Relaxed structures: P63/mcm Nb5N6(10-10) on I4/mcm Hf2Si(101)

2 cells of Nb5N6(10-10) on 4 of Hf2Si(101), with [1-210] along [1-1-1]; the film is strained by +1.9% and −1.1% in the plane and +0.0% along its normal. The learned potential PET-MAD placed the film on the substrate, for up to three pairs of terminations. DFT then relaxed up to 6 Å on each side of the interface, with the rest of the substrate held and the rest of the film rigid, and the same atoms of each slab alone.

The interface (48 Hf, 72 N, 60 Nb and 24 Si atoms), relaxed in r2SCAN+rVV10:
204
Lattice="5.2934 0 0 -0.2699 20.5689 0 0 0 38.4" pbc="T T F"
Hf 4.273 4.702 6.996
Hf 0.236 9.844 6.996
Hf 1.492 14.987 6.996
Hf 2.748 20.129 6.996
Si 0.401 0.236 7.143
Si 1.657 5.378 7.143
Si 2.913 10.52 7.143
Si 4.169 15.662 7.143
Hf 1.686 2.634 7.698
Hf 2.942 7.776 7.698
Hf 4.198 12.918 7.698
Hf 0.161 18.061 7.698
Hf 4.276 2.051 8.851
Hf 0.239 7.193 8.851
Hf 1.495 12.335 8.851
Hf 2.751 17.478 8.851
Si 0.373 4.44 9.287
Si 1.628 9.582 9.287
Si 2.884 14.724 9.287
Si 4.14 19.867 9.287
Hf 1.769 0.076 9.63
Hf 3.025 5.218 9.63
Hf 4.281 10.36 9.63
Hf 0.244 15.503 9.63
Hf 1.747 2.679 10.916
Hf 3.002 7.821 10.916
Hf 4.258 12.963 10.916
Hf 0.221 18.106 10.916
Si 4.396 3.45 11.287
Si 0.358 8.592 11.287
Si 1.614 13.735 11.287
Si 2.87 18.877 11.287
Hf 4.52 0.694 11.687
Hf 0.482 5.836 11.687
Hf 1.738 10.979 11.687
Hf 2.994 16.121 11.687
Hf 4.22 10.357 12.91
Hf 1.798 0.056 13.008
Hf 2.982 5.193 12.96
Hf 0.264 15.496 12.983
Si 4.308 7.612 13.28
Si 0.3 12.748 13.308
Si 3.179 2.448 13.356
Si 1.685 17.876 13.353
Hf 0.515 3.203 13.727
Hf 1.651 8.358 13.671
Hf 2.954 13.513 13.697
Hf 4.344 18.652 13.731
Hf 0.304 5.866 14.879
Hf 1.596 10.961 14.907
Hf 3.157 16.108 14.981
Hf 4.67 0.691 15.059
Si 2.94 6.602 15.341
Si 4.261 11.779 15.264
Si 2.04 1.444 15.418
Si 0.521 16.868 15.38
Hf 4.24 9.012 15.615
Hf 0.511 14.059 15.72
Hf 3.301 3.91 15.752
Hf 2.024 19.217 15.791
Hf 1.492 8.304 16.894
Hf 0.598 3.14 16.996
Hf 2.995 13.353 17.198
Hf 4.617 18.565 17.233
Si 1.352 5.627 17.273
Si 1.024 0.414 17.393
Si 2.554 10.7 17.376
Si 4.713 15.793 17.385
Hf -0.076 10.966 17.631
Hf 2.102 16.454 17.682
Hf 3.577 1.538 17.937
Hf 3.993 6.679 17.91
N 4.216 18.392 19.393
N 2.77 2.831 19.52
N 4.697 7.928 19.548
Nb 3.042 9.323 19.533
N 2.728 13.249 19.467
Nb 2.535 19.608 19.468
N 4.418 0.463 19.642
Nb 4.458 4.141 19.57
N 2.951 5.571 19.611
Nb 1.197 6.724 19.643
Nb 4.278 14.543 19.613
Nb 1.026 1.639 19.663
N 4.719 10.694 19.674
N 2.458 15.917 19.691
Nb 1.212 12.011 19.782
Nb 0.515 17.194 19.763
N 1.941 0.391 21.028
N 0.187 5.493 21.023
N 2.015 8.044 21.046
N 2.022 10.6 21.005
Nb 3.737 11.978 20.995
N 0.097 13.254 21.036
Nb 3.366 17.178 21.017
N 1.608 18.415 21.034
Nb -0.124 19.696 21.048
Nb 3.729 1.737 21.1
N 0.194 2.925 21.091
Nb 1.916 4.197 21.058
Nb 3.758 6.822 21.091
Nb 0.273 9.295 21.058
Nb 1.735 14.541 21.111
N -0.106 15.82 21.116
N 4.532 0.406 22.571
N 2.838 2.93 22.596
Nb 4.64 4.23 22.581
N 2.872 5.531 22.568
N 4.586 8.068 22.582
Nb 2.785 9.36 22.572
N 4.508 10.706 22.559
N 2.749 13.194 22.565
Nb 4.471 14.537 22.594
N 2.689 15.842 22.582
N 4.276 18.383 22.569
Nb 2.492 19.682 22.554
Nb 1.909 4.238 24.021
Nb 0.167 9.388 24.016
Nb 3.593 11.954 24.031
Nb 1.763 14.517 24.024
Nb 3.523 17.093 24.048
Nb -0.038 19.672 24.009
N 1.99 0.427 24.101
Nb 3.729 1.681 24.071
N 0.161 2.915 24.106
N 0.131 5.574 24.097
Nb 3.667 6.825 24.056
N 1.931 8.054 24.092
N 1.901 10.708 24.082
N 0.025 13.201 24.101
N -0.018 15.861 24.096
N 1.754 18.341 24.094
N 4.654 0.417 25.532
N 2.808 2.922 25.525
N 2.776 5.565 25.537
Nb 1.016 6.81 25.547
N 4.558 8.064 25.529
N 4.519 10.702 25.532
N 2.673 13.207 25.525
N 2.641 15.849 25.537
Nb 0.881 17.095 25.547
N 4.423 18.349 25.529
Nb 1.087 1.668 25.562
Nb 4.553 4.24 25.604
Nb 2.777 9.388 25.603
Nb 0.952 11.953 25.562
Nb 4.418 14.525 25.604
Nb 2.642 19.673 25.603
Nb 1.953 4.248 27.046
Nb 0.086 9.38 27.047
Nb 1.818 14.532 27.046
Nb -0.049 19.665 27.047
N 1.973 0.422 27.066
N 0.208 2.922 27.066
N 0.176 5.562 27.067
N 1.854 8.064 27.065
N 1.838 10.706 27.066
N 0.073 13.207 27.066
N 0.041 15.847 27.067
N 1.719 18.348 27.065
Nb 1.089 1.666 28.519
Nb 4.527 4.243 28.517
Nb 1.018 6.812 28.541
Nb 2.804 9.382 28.517
Nb 0.954 11.951 28.519
Nb 4.392 14.527 28.517
Nb 0.883 17.097 28.541
Nb 2.669 19.666 28.517
N 4.698 0.396 28.595
N 2.764 2.946 28.596
N 2.736 5.546 28.598
N 4.597 8.078 28.597
N 4.563 10.68 28.595
N 2.63 13.231 28.596
N 2.601 15.83 28.598
N 4.462 18.363 28.597
N 2.027 0.399 30.059
N 0.145 2.943 30.055
Nb 1.896 4.242 30.092
N 0.114 5.551 30.065
N 1.923 8.076 30.067
Nb 0.142 9.386 30.092
N 1.892 10.683 30.059
N 0.009 13.227 30.055
Nb 1.761 14.527 30.092
N -0.021 15.835 30.065
N 1.788 18.36 30.067
Nb 0.007 19.671 30.092
Nb 3.734 1.668 30.177
Nb 3.664 6.818 30.173
Nb 3.599 11.953 30.177
Nb 3.529 17.102 30.173
N 4.522 0.402 31.432
N 2.949 2.938 31.429
Nb 4.394 4.25 31.429
N 2.917 5.528 31.444
N 4.412 8.098 31.447
Nb 2.933 9.379 31.432
N 4.387 10.686 31.432
N 2.814 13.222 31.429
Nb 4.26 14.535 31.429
N 2.782 15.813 31.444
N 4.277 18.382 31.447
Nb 2.798 19.663 31.432

The strained slab of P63/mcm Nb5N6(10-10) alone (72 N and 60 Nb atoms), relaxed in r2SCAN+rVV10:
132
Lattice="5.2934 0 0 -0.2699 20.5689 0 0 0 25.6" pbc="T T F"
N 4.765 0.478 6.831
N 2.751 2.891 6.844
N 2.705 5.623 6.816
N 4.671 8.029 6.82
N 4.631 10.762 6.831
N 2.616 13.175 6.845
N 2.569 15.908 6.815
N 4.535 18.313 6.821
Nb 4.264 4.289 6.968
Nb 1.043 6.827 7.009
Nb 3.112 9.368 6.97
Nb 4.129 14.575 6.968
Nb 0.907 17.111 7.009
Nb 2.976 19.652 6.969
Nb 1.108 1.683 7.059
Nb 0.973 11.967 7.059
N 2.028 0.42 8.345
Nb 3.757 1.677 8.303
N 0.189 2.945 8.344
Nb 3.688 6.825 8.305
N 1.893 10.704 8.345
Nb 3.622 11.96 8.303
N 0.054 13.229 8.344
Nb 3.553 17.109 8.305
Nb 1.872 4.264 8.365
N 0.161 5.579 8.363
N 1.919 8.069 8.364
Nb 0.211 9.388 8.364
Nb 1.737 14.548 8.365
N 0.026 15.864 8.363
N 1.784 18.353 8.364
Nb 0.075 19.673 8.364
N 4.631 0.438 9.868
N 2.882 2.925 9.869
Nb 4.631 4.26 9.892
N 2.847 5.567 9.864
N 4.527 8.08 9.865
Nb 2.744 9.387 9.892
N 4.496 10.722 9.868
N 2.747 13.21 9.869
Nb 4.496 14.544 9.892
N 2.712 15.852 9.864
N 4.391 18.365 9.865
Nb 2.608 19.672 9.892
Nb 3.755 1.68 11.346
Nb 1.921 4.25 11.319
Nb 0.161 9.398 11.319
Nb 3.62 11.964 11.346
Nb 1.786 14.535 11.319
Nb 0.026 19.683 11.319
N 2.036 0.434 11.396
N 0.179 2.928 11.399
N 0.145 5.583 11.395
Nb 3.685 6.822 11.354
N 1.935 8.064 11.398
N 1.902 10.719 11.396
N 0.044 13.212 11.399
N 0.01 15.867 11.395
Nb 3.55 17.106 11.354
N 1.8 18.349 11.398
N 4.676 0.427 12.831
N 2.83 2.932 12.824
N 2.798 5.575 12.836
Nb 1.038 6.82 12.847
N 4.58 8.074 12.829
N 4.541 10.712 12.831
N 2.695 13.217 12.824
N 2.664 15.86 12.836
Nb 0.903 17.105 12.847
N 4.445 18.359 12.829
Nb 1.109 1.679 12.861
Nb 4.575 4.25 12.903
Nb 2.799 9.398 12.902
Nb 0.974 11.963 12.861
Nb 4.44 14.535 12.903
Nb 2.664 19.683 12.902
Nb 1.975 4.258 14.345
Nb 0.108 9.39 14.346
Nb 1.84 14.543 14.345
Nb -0.027 19.675 14.346
N 1.995 0.432 14.365
N 0.23 2.932 14.366
N 0.198 5.572 14.366
N 1.876 8.074 14.364
N 1.86 10.716 14.365
N 0.095 13.217 14.366
N 0.063 15.857 14.366
N 1.741 18.358 14.364
Nb 1.112 1.676 15.818
Nb 4.549 4.253 15.816
Nb 1.04 6.823 15.84
Nb 2.826 9.392 15.816
Nb 0.977 11.961 15.818
Nb 4.414 14.537 15.816
Nb 0.905 17.107 15.84
Nb 2.691 19.676 15.816
N 4.72 0.406 15.894
N 2.787 2.957 15.895
N 2.758 5.556 15.897
N 4.619 8.088 15.896
N 4.585 10.69 15.894
N 2.652 13.241 15.895
N 2.623 15.84 15.897
N 4.484 18.373 15.896
N 2.049 0.409 17.358
N 0.167 2.953 17.354
Nb 1.918 4.252 17.391
N 0.136 5.561 17.364
N 1.945 8.086 17.366
Nb 0.164 9.397 17.391
N 1.914 10.693 17.358
N 0.032 13.237 17.354
Nb 1.783 14.537 17.391
N 0.001 15.845 17.364
N 1.81 18.37 17.366
Nb 0.029 19.681 17.391
Nb 3.756 1.679 17.476
Nb 3.686 6.828 17.473
Nb 3.621 11.963 17.476
Nb 3.551 17.113 17.473
N 4.544 0.412 18.731
N 2.971 2.948 18.729
Nb 4.417 4.261 18.728
N 2.939 5.539 18.744
N 4.434 8.108 18.746
Nb 2.955 9.389 18.732
N 4.409 10.696 18.731
N 2.836 13.232 18.729
Nb 4.282 14.545 18.728
N 2.804 15.823 18.744
N 4.299 18.393 18.746
Nb 2.82 19.673 18.732

The interface (48 Hf, 72 N, 60 Nb and 24 Si atoms), relaxed in r2SCAN+rVV10:
204
Lattice="5.2934 0 0 -0.2699 20.5689 0 0 0 38.4" pbc="T T F"
Hf 4.273 4.702 7.162
Hf 0.236 9.844 7.162
Hf 1.492 14.987 7.162
Hf 2.748 20.129 7.162
Si 0.401 0.236 7.31
Si 1.657 5.378 7.31
Si 2.913 10.52 7.31
Si 4.169 15.662 7.31
Hf 1.686 2.634 7.865
Hf 2.942 7.776 7.865
Hf 4.198 12.918 7.865
Hf 0.161 18.061 7.865
Hf 4.276 2.051 9.018
Hf 0.239 7.193 9.018
Hf 1.495 12.335 9.018
Hf 2.751 17.478 9.018
Si 0.373 4.44 9.453
Si 1.628 9.582 9.453
Si 2.884 14.724 9.453
Si 4.14 19.867 9.453
Hf 1.769 0.076 9.796
Hf 3.025 5.218 9.796
Hf 4.281 10.36 9.796
Hf 0.244 15.503 9.796
Hf 1.747 2.679 11.083
Hf 3.002 7.821 11.083
Hf 4.258 12.963 11.083
Hf 0.221 18.106 11.083
Si 4.396 3.45 11.454
Si 0.358 8.592 11.454
Si 1.614 13.735 11.454
Si 2.87 18.877 11.454
Hf 4.52 0.694 11.854
Hf 0.482 5.836 11.854
Hf 1.738 10.979 11.854
Hf 2.994 16.121 11.854
Hf 1.74 0.067 13.108
Hf 2.993 5.211 13.124
Hf 4.283 10.345 13.117
Hf 0.238 15.486 13.165
Si 3.091 2.464 13.486
Si 4.376 7.61 13.487
Si 0.396 12.724 13.49
Si 1.6 17.869 13.475
Hf 0.454 3.245 13.857
Hf 1.74 8.401 13.873
Hf 3.03 13.496 13.883
Hf 4.247 18.624 13.864
Hf 4.441 0.666 15.086
Hf 0.415 5.838 15.138
Hf 1.846 10.994 15.231
Hf 2.971 16.14 15.164
Si 4.55 11.708 15.431
Si 1.791 1.492 15.497
Si 3.04 6.629 15.512
Si 0.381 16.861 15.659
Hf 1.567 19.297 15.768
Hf 3.215 3.873 15.864
Hf 4.55 8.961 15.9
Hf 0.675 14.101 15.892
Hf 3.363 13.309 17.053
Hf 3.964 18.498 17.061
Si 0.501 0.345 17.441
Hf 0.457 3.172 17.458
Si 1.777 5.569 17.464
Hf 1.816 8.323 17.482
Si 3.286 10.696 17.514
Si 4.332 15.71 17.493
Hf 3.241 1.337 17.836
Hf 4.364 6.486 17.835
Hf 1.176 17.008 18.724
Hf 0.949 11.842 18.759
N 2.86 18.214 19.044
N 4.515 13.021 19.098
N 4.631 2.68 19.196
N 2.971 7.809 19.197
Nb 2.963 4.068 19.282
Nb 4.581 9.205 19.264
N 2.844 10.601 19.285
N 4.607 15.829 19.294
Nb 2.897 14.417 19.443
N 3.095 0.276 19.527
N 4.613 5.359 19.466
Nb 4.503 19.559 19.513
Nb 1.934 9.186 20.648
N 0.19 10.631 20.642
Nb 0.362 4.066 20.703
Nb 3.663 11.937 20.737
N 1.836 13.044 20.658
Nb 0.183 14.414 20.674
N 1.874 15.839 20.679
Nb 3.679 17.113 20.713
N 0.221 18.201 20.737
Nb 3.881 1.65 20.809
N 2.114 2.79 20.808
N 2.071 5.42 20.827
Nb 3.772 6.715 20.794
N 0.218 7.928 20.778
Nb 1.876 19.566 20.774
N 0.386 0.341 20.877
N 4.734 5.406 22.245
Nb 1.11 6.676 22.218
N 2.843 7.956 22.237
N 2.809 10.561 22.165
Nb 1.081 11.794 22.213
N 4.611 13.091 22.209
N 4.576 15.71 22.191
Nb 1.005 16.957 22.219
N 3.005 0.288 22.304
Nb 1.278 1.536 22.252
N 4.81 2.809 22.28
Nb 2.99 4.124 22.333
Nb 4.603 9.274 22.275
Nb 2.815 14.419 22.278
N 2.734 18.232 22.269
Nb 4.513 19.534 22.352
Nb 2.031 9.262 23.741
N 0.26 10.573 23.74
N 1.893 13.08 23.731
Nb 0.118 14.387 23.738
N 1.867 15.718 23.747
N 0.417 0.286 23.783
N 2.056 2.809 23.792
Nb 0.276 4.111 23.775
N 2.005 5.451 23.765
N 0.282 7.936 23.755
N 0.166 18.203 23.776
Nb 1.913 19.532 23.78
Nb 2.979 4.12 25.216
Nb 4.619 9.256 25.217
Nb 2.844 14.404 25.216
Nb 4.484 19.541 25.217
N 2.978 0.294 25.282
Nb 1.22 1.543 25.269
N 4.76 2.793 25.29
N 4.719 5.436 25.286
Nb 1.151 6.682 25.258
N 2.873 7.94 25.296
N 2.843 10.578 25.282
Nb 1.085 11.828 25.269
N 4.625 13.078 25.29
N 4.584 15.72 25.286
Nb 1.016 16.966 25.258
N 2.738 18.225 25.296
N 0.326 0.296 26.721
Nb 3.863 1.541 26.739
N 2.117 2.798 26.719
N 2.08 5.432 26.72
N 0.223 7.943 26.714
N 0.191 10.58 26.721
Nb 3.728 11.826 26.739
N 1.982 13.083 26.719
N 1.945 15.717 26.72
N 0.088 18.227 26.714
Nb 0.34 4.121 26.786
Nb 3.799 6.685 26.753
Nb 1.965 9.257 26.786
Nb 0.205 14.405 26.786
Nb 3.664 16.97 26.753
Nb 1.83 19.541 26.786
N 3.037 0.287 28.234
N 4.692 2.805 28.233
Nb 2.928 4.114 28.223
N 4.67 5.438 28.234
N 2.938 7.941 28.233
Nb 4.672 9.264 28.221
N 2.902 10.572 28.234
N 4.557 13.09 28.233
Nb 2.793 14.398 28.223
N 4.535 15.722 28.234
N 2.803 18.226 28.233
Nb 4.537 19.549 28.221
Nb 0.356 4.116 29.727
Nb 1.947 9.264 29.727
Nb 0.221 14.401 29.727
Nb 1.812 19.548 29.727
N 0.324 0.296 29.793
Nb 3.872 1.546 29.784
N 2.122 2.796 29.799
N 2.082 5.427 29.802
Nb 3.804 6.681 29.784
N 0.221 7.951 29.815
N 0.189 10.581 29.793
Nb 3.737 11.831 29.784
N 1.987 13.081 29.799
N 1.947 15.712 29.802
Nb 3.67 16.965 29.784
N 0.086 18.236 29.815
Nb 1.221 1.547 31.038
Nb 1.158 6.685 31.025
Nb 1.086 11.831 31.038
Nb 1.023 16.969 31.025
Nb 3.282 4.107 31.163
N 2.805 7.886 31.247
Nb 4.315 9.28 31.161
Nb 3.147 14.391 31.163
N 2.67 18.17 31.247
Nb 4.18 19.564 31.161
N 2.889 0.354 31.263
N 4.843 2.74 31.26
N 4.801 5.494 31.256
N 2.754 10.638 31.263
N 4.707 13.024 31.26
N 4.666 15.778 31.256

The strained slab of P63/mcm Nb5N6(10-10) alone (72 N and 60 Nb atoms), relaxed in r2SCAN+rVV10:
132
Lattice="5.2934 0 0 -0.2699 20.5689 0 0 0 25.6" pbc="T T F"
N 3.102 0.214 6.865
N 4.63 2.8 6.866
Nb 3.106 4.07 6.888
N 4.606 5.371 6.879
N 2.991 7.927 6.879
Nb 4.491 9.228 6.887
N 2.967 10.498 6.865
N 4.495 13.085 6.866
Nb 2.971 14.355 6.888
N 4.471 15.655 6.879
N 2.856 18.212 6.879
Nb 4.356 19.512 6.887
Nb 3.866 1.507 8.138
Nb 3.798 6.649 8.129
Nb 3.731 11.791 8.138
Nb 3.663 16.934 8.129
Nb 0.363 4.078 8.198
Nb 1.942 9.22 8.199
Nb 0.228 14.363 8.198
Nb 1.807 19.504 8.199
N 0.328 0.273 8.261
N 2.111 2.741 8.262
N 2.076 5.41 8.266
N 0.227 7.888 8.265
N 0.193 10.557 8.261
N 1.976 13.026 8.262
N 1.941 15.694 8.266
N 0.092 18.173 8.265
N 2.945 0.239 9.726
Nb 1.22 1.505 9.663
N 4.788 2.775 9.725
N 4.757 5.374 9.726
Nb 1.152 6.651 9.665
N 2.841 7.924 9.727
N 2.81 10.524 9.726
Nb 1.085 11.79 9.663
N 4.653 13.059 9.725
N 4.622 15.658 9.726
Nb 1.017 16.935 9.665
N 2.706 18.208 9.727
Nb 2.996 4.081 9.799
Nb 4.602 9.217 9.799
Nb 2.861 14.366 9.799
Nb 4.467 19.502 9.799
N 0.397 0.262 11.244
N 2.042 2.752 11.245
Nb 0.275 4.073 11.242
N 2.013 5.416 11.244
N 0.292 7.883 11.246
Nb 2.029 9.225 11.242
N 0.262 10.546 11.244
N 1.907 13.037 11.245
Nb 0.14 14.358 11.242
N 1.878 15.7 11.244
N 0.157 18.167 11.246
Nb 1.894 19.509 11.242
Nb 2.979 4.082 12.699
Nb 1.151 6.644 12.741
Nb 4.619 9.219 12.7
Nb 2.844 14.366 12.699
Nb 1.016 16.928 12.741
Nb 4.484 19.503 12.7
N 2.978 0.256 12.765
Nb 1.22 1.505 12.752
N 4.76 2.756 12.773
N 4.718 5.398 12.769
N 2.873 7.902 12.779
N 2.843 10.54 12.765
Nb 1.085 11.79 12.752
N 4.625 13.04 12.773
N 4.583 15.682 12.769
N 2.738 18.187 12.779
N 0.326 0.258 14.204
Nb 3.863 1.504 14.222
N 2.116 2.76 14.202
N 2.08 5.394 14.203
Nb 3.799 6.647 14.236
N 0.223 7.905 14.197
N 0.191 10.542 14.204
Nb 3.728 11.788 14.222
N 1.981 13.045 14.202
N 1.945 15.679 14.203
Nb 3.664 16.932 14.236
N 0.087 18.189 14.197
Nb 0.34 4.083 14.269
Nb 1.965 9.219 14.269
Nb 0.205 14.367 14.269
Nb 1.83 19.503 14.269
N 3.037 0.249 15.717
N 4.691 2.768 15.716
Nb 2.928 4.076 15.706
N 4.67 5.4 15.717
N 2.938 7.904 15.716
Nb 4.671 9.226 15.704
N 2.902 10.534 15.717
N 4.557 13.052 15.716
Nb 2.793 14.36 15.706
N 4.535 15.684 15.717
N 2.803 18.188 15.716
Nb 4.536 19.511 15.704
Nb 0.355 4.078 17.21
Nb 1.947 9.226 17.21
Nb 0.221 14.363 17.21
Nb 1.812 19.51 17.21
N 0.324 0.259 17.276
Nb 3.872 1.508 17.267
N 2.122 2.759 17.282
N 2.082 5.389 17.285
Nb 3.804 6.643 17.267
N 0.221 7.913 17.298
N 0.189 10.543 17.276
Nb 3.736 11.793 17.267
N 1.987 13.043 17.282
N 1.947 15.674 17.285
Nb 3.669 16.928 17.267
N 0.086 18.198 17.298
Nb 1.22 1.509 18.521
Nb 1.158 6.647 18.508
Nb 1.085 11.793 18.521
Nb 1.023 16.931 18.508
Nb 3.282 4.069 18.646
Nb 4.314 9.242 18.644
Nb 3.147 14.353 18.646
Nb 4.179 19.526 18.644
N 2.888 0.316 18.746
N 4.842 2.702 18.743
N 4.801 5.456 18.739
N 2.804 7.848 18.73
N 2.753 10.601 18.746
N 4.707 12.986 18.743
N 4.666 15.74 18.739
N 2.669 18.132 18.73

The interface (48 Hf, 72 N, 60 Nb and 24 Si atoms), relaxed in r2SCAN+rVV10:
204
Lattice="5.2934 0 0 -0.2699 20.5689 0 0 0 38.4" pbc="T T F"
Hf 4.273 4.702 6.759
Hf 0.236 9.844 6.759
Hf 1.492 14.987 6.759
Hf 2.748 20.129 6.759
Si 0.401 0.236 6.907
Si 1.657 5.378 6.907
Si 2.913 10.52 6.907
Si 4.169 15.662 6.907
Hf 1.686 2.634 7.462
Hf 2.942 7.776 7.462
Hf 4.198 12.918 7.462
Hf 0.161 18.061 7.462
Hf 4.276 2.051 8.615
Hf 0.239 7.193 8.615
Hf 1.495 12.335 8.615
Hf 2.751 17.478 8.615
Si 0.373 4.44 9.05
Si 1.628 9.582 9.05
Si 2.884 14.724 9.05
Si 4.14 19.867 9.05
Hf 1.769 0.076 9.394
Hf 3.025 5.218 9.394
Hf 4.281 10.36 9.394
Hf 0.244 15.503 9.394
Hf 1.747 2.679 10.68
Hf 3.002 7.821 10.68
Hf 4.258 12.963 10.68
Hf 0.221 18.106 10.68
Si 4.396 3.45 11.051
Si 0.358 8.592 11.051
Si 1.614 13.735 11.051
Si 2.87 18.877 11.051
Hf 4.52 0.694 11.451
Hf 0.482 5.836 11.451
Hf 1.738 10.979 11.451
Hf 2.994 16.121 11.451
Hf 1.75 0.075 12.652
Hf 3.056 5.226 12.738
Hf 0.189 15.484 12.717
Hf 4.279 10.335 12.816
Si 1.534 17.915 12.989
Si 3.177 2.424 13.06
Si 4.448 7.617 13.127
Si 0.322 12.73 13.148
Hf 0.537 3.21 13.433
Hf 1.808 8.379 13.502
Hf 2.953 13.474 13.459
Hf 4.17 18.713 13.469
Hf 2.783 16.185 14.565
Hf 0.6 5.844 14.71
Hf 4.579 0.714 14.865
Hf 1.741 10.978 14.867
Si 1.947 1.395 14.997
Si 0.117 16.95 15.132
Si 3.286 6.636 15.209
Hf 3.533 3.824 15.335
Si 4.355 11.668 15.286
Hf 1.592 19.193 15.32
Hf -0.18 14.256 15.528
Hf 4.814 8.907 15.625
Hf 2.306 13.913 16.604
Hf 0.906 3.075 16.726
Hf 4.147 18.803 16.823
Si 2.058 5.437 16.931
Si 3.751 16.203 16.962
Si 3.482 10.504 17.239
Hf 2.114 8.227 17.412
Hf 4.751 6.2 17.571
Hf 2.095 0.394 17.66
Si 4.771 0.805 17.657
Hf 1.025 16.875 17.858
Hf 0.829 11.49 17.972
N 2.589 15.449 18.281
N 2.189 2.478 18.366
N 2.51 12.858 18.408
Nb 4.321 14.123 18.448
Nb 4.053 3.562 18.456
N 2.796 5.266 18.498
N 1.599 7.753 19.517
Nb 3.508 16.989 19.549
Nb 3.414 11.436 19.629
Nb -0.102 9.014 19.668
N -0.1 15.562 19.746
N 1.595 17.913 19.742
Nb -0.079 19.377 19.723
N 1.835 0.065 19.801
Nb 1.519 3.919 19.764
N 5.072 5.26 19.775
N 1.532 10.45 19.789
N -0.105 12.787 19.768
Nb 1.617 14.183 19.764
Nb 3.417 1.396 19.974
N 5.155 2.63 19.979
Nb 3.204 6.591 19.982
N 4.408 0.029 21.229
Nb 0.723 6.583 21.185
Nb 2.509 9.099 21.235
N 4.309 10.365 21.218
N 2.456 12.877 21.249
N 2.469 15.531 21.213
N 4.264 18.016 21.198
Nb 0.814 1.326 21.274
N 2.482 2.656 21.332
N 2.436 5.231 21.321
N 4.25 7.829 21.251
Nb 0.741 11.668 21.283
Nb 4.204 14.194 21.323
Nb 0.774 16.725 21.258
Nb 2.459 19.276 21.253
Nb 4.238 3.967 21.382
N 1.692 0.081 22.772
N 5.237 2.607 22.801
Nb 1.667 3.946 22.809
N 5.217 5.282 22.782
N 1.553 7.77 22.755
Nb 5.086 9.085 22.756
N 1.554 10.38 22.773
N -0.168 12.89 22.791
Nb 1.603 14.212 22.777
N -0.182 15.519 22.779
N 1.494 18.022 22.755
Nb 4.983 19.31 22.753
Nb 4.295 3.922 24.223
Nb 2.52 9.069 24.224
Nb 4.16 14.206 24.223
Nb 2.385 19.354 24.224
N 4.401 0.101 24.303
Nb 0.83 1.359 24.265
N 2.556 2.606 24.293
N 2.514 5.248 24.297
Nb 0.76 6.498 24.276
N 4.296 7.748 24.289
N 4.266 10.386 24.303
Nb 0.695 11.644 24.265
N 2.421 12.89 24.293
N 2.379 15.532 24.297
Nb 0.626 16.783 24.276
N 4.161 18.032 24.289
N 1.753 0.103 25.728
N 5.2 2.608 25.734
N 5.162 5.245 25.732
N 1.65 7.745 25.739
N 1.618 10.387 25.728
N 5.065 12.892 25.734
N 5.027 15.53 25.732
N 1.515 18.029 25.739
Nb 3.474 1.357 25.765
Nb 1.649 3.921 25.806
Nb 3.41 6.499 25.75
Nb 5.167 9.069 25.806
Nb 3.34 11.641 25.765
Nb 1.514 14.206 25.806
Nb 3.275 16.784 25.75
Nb 5.032 19.354 25.806
N 4.341 0.091 27.25
Nb 4.348 3.928 27.242
N 4.237 7.764 27.249
Nb 2.459 9.063 27.243
N 4.207 10.376 27.25
Nb 4.213 14.212 27.242
N 4.102 18.048 27.249
Nb 2.324 19.347 27.243
N 2.607 2.595 27.265
N 2.59 5.251 27.266
N 2.472 12.88 27.265
N 2.455 15.536 27.266
Nb 1.6 3.924 28.746
Nb 5.132 9.069 28.723
Nb 1.465 14.209 28.746
Nb 4.997 19.353 28.723
N 1.766 0.098 28.809
Nb 3.537 1.392 28.763
N 5.178 2.654 28.843
N 5.138 5.202 28.838
Nb 3.477 6.474 28.776
N 1.665 7.749 28.809
N 1.631 10.382 28.809
Nb 3.402 11.676 28.763
N 5.043 12.939 28.843
N 5.003 15.487 28.838
Nb 3.342 16.758 28.776
N 1.53 18.034 28.809
Nb 0.997 1.29 30.186
N 2.544 2.576 30.22
Nb 4.065 3.932 30.19
N 2.506 5.274 30.23
Nb 0.94 6.54 30.192
Nb 0.862 11.574 30.186
N 2.409 12.861 30.22
Nb 3.93 14.216 30.19
N 2.372 15.558 30.23
Nb 0.805 16.824 30.192
N 4.415 0.113 30.268
N 4.311 7.74 30.275
Nb 2.523 9.072 30.317
N 4.28 10.397 30.268
N 4.176 18.025 30.275
Nb 2.388 19.356 30.317
Nb 0.028 9.055 31.636
Nb -0.107 19.34 31.636
N 1.556 0.132 31.671
N 1.441 7.719 31.687
N 1.422 10.416 31.671
N 1.306 18.003 31.687
